Relaxed surfaces of SnMgNiCu (F-43m)

Miller indices refer to the conventional cell with roughly a = 6.2 Å. A slab's termination, or an adsorbate's site, needn't be the most stable one. Unless it was free, the lattice is the bulk crystal's, which may come from another functional.

A (110) slab (4 Cu, 4 Mg, 4 Ni and 4 Sn atoms), relaxed in RPBE with the first 8 atoms held:
16
Lattice="4.4896 0 0 0 6.3493 0 0 0 21.0544" pbc="T T F"
Mg 2.245 0 9.405
Cu 0 1.587 9.405
Sn 2.245 3.175 9.405
Ni 0 4.762 9.405
Sn 0 0 11.65
Ni 2.245 1.587 11.65
Mg 0 3.175 11.65
Cu 2.245 4.762 11.65
Sn 0 0.056 7.008
Mg 0 3.166 7.033
Cu 2.245 4.852 7.231
Ni 2.245 1.527 7.366
Ni 0 4.702 13.688
Cu 0 1.678 13.823
Sn 2.245 3.23 14.046
Mg 2.245 6.34 14.022

A (110) slab (4 Cu, 4 Mg, 4 Ni and 4 Sn atoms), relaxed in RPBE with the first 8 atoms held:
16
Lattice="4.4896 0 0 0 6.3493 0 0 0 21.0544" pbc="T T F"
Sn 0 0.056 5.758
Mg 0 3.166 5.783
Cu 2.245 4.852 5.981
Ni 2.245 1.527 6.116
Mg 2.245 0 8.155
Cu 0 1.587 8.155
Sn 2.245 3.175 8.155
Ni 0 4.762 8.155
Mg 0 3.172 10.33
Sn 0 0.019 10.433
Ni 2.245 1.622 10.498
Cu 2.245 4.725 10.528
Ni 0 4.66 12.413
Cu 0 1.745 12.554
Mg 2.245 0.007 12.797
Sn 2.245 3.241 12.886

A (110) slab with H added as an adsorbate (8 Cu, 1 H, 8 Mg, 8 Ni and 8 Sn atoms), relaxed in RPBE with the first 16 atoms held:
33
Lattice="4.4896 6.3493 0 -4.4896 6.3493 0 0 0 21.0544" pbc="T T F"
Sn 0 0.056 5.758
Mg 0 3.166 5.783
Sn 0 6.405 5.758
Mg 0 9.515 5.783
Cu -2.245 4.852 5.981
Cu 2.245 4.852 5.981
Ni -2.245 7.877 6.116
Ni 2.245 7.877 6.116
Cu 0 1.587 8.155
Sn -2.245 3.175 8.155
Sn 2.245 3.175 8.155
Ni 0 4.762 8.155
Mg -2.245 6.349 8.155
Mg 2.245 6.349 8.155
Cu 0 7.937 8.155
Ni 0 11.111 8.155
Sn 0 6.349 10.319
Sn 0 0.009 10.422
Mg 0 3.197 10.401
Mg 0 9.475 10.369
Cu -2.253 4.756 10.539
Cu 2.253 4.756 10.539
Ni -2.245 7.912 10.549
Ni 2.245 7.912 10.549
Ni 0 10.985 12.425
Ni 0 4.925 12.521
Cu 0 1.696 12.586
Cu 0 7.876 12.577
Sn -2.239 3.211 12.832
Sn 2.239 3.211 12.832
Mg -2.318 6.321 12.852
Mg 2.318 6.321 12.852
H 0 6.307 13.459
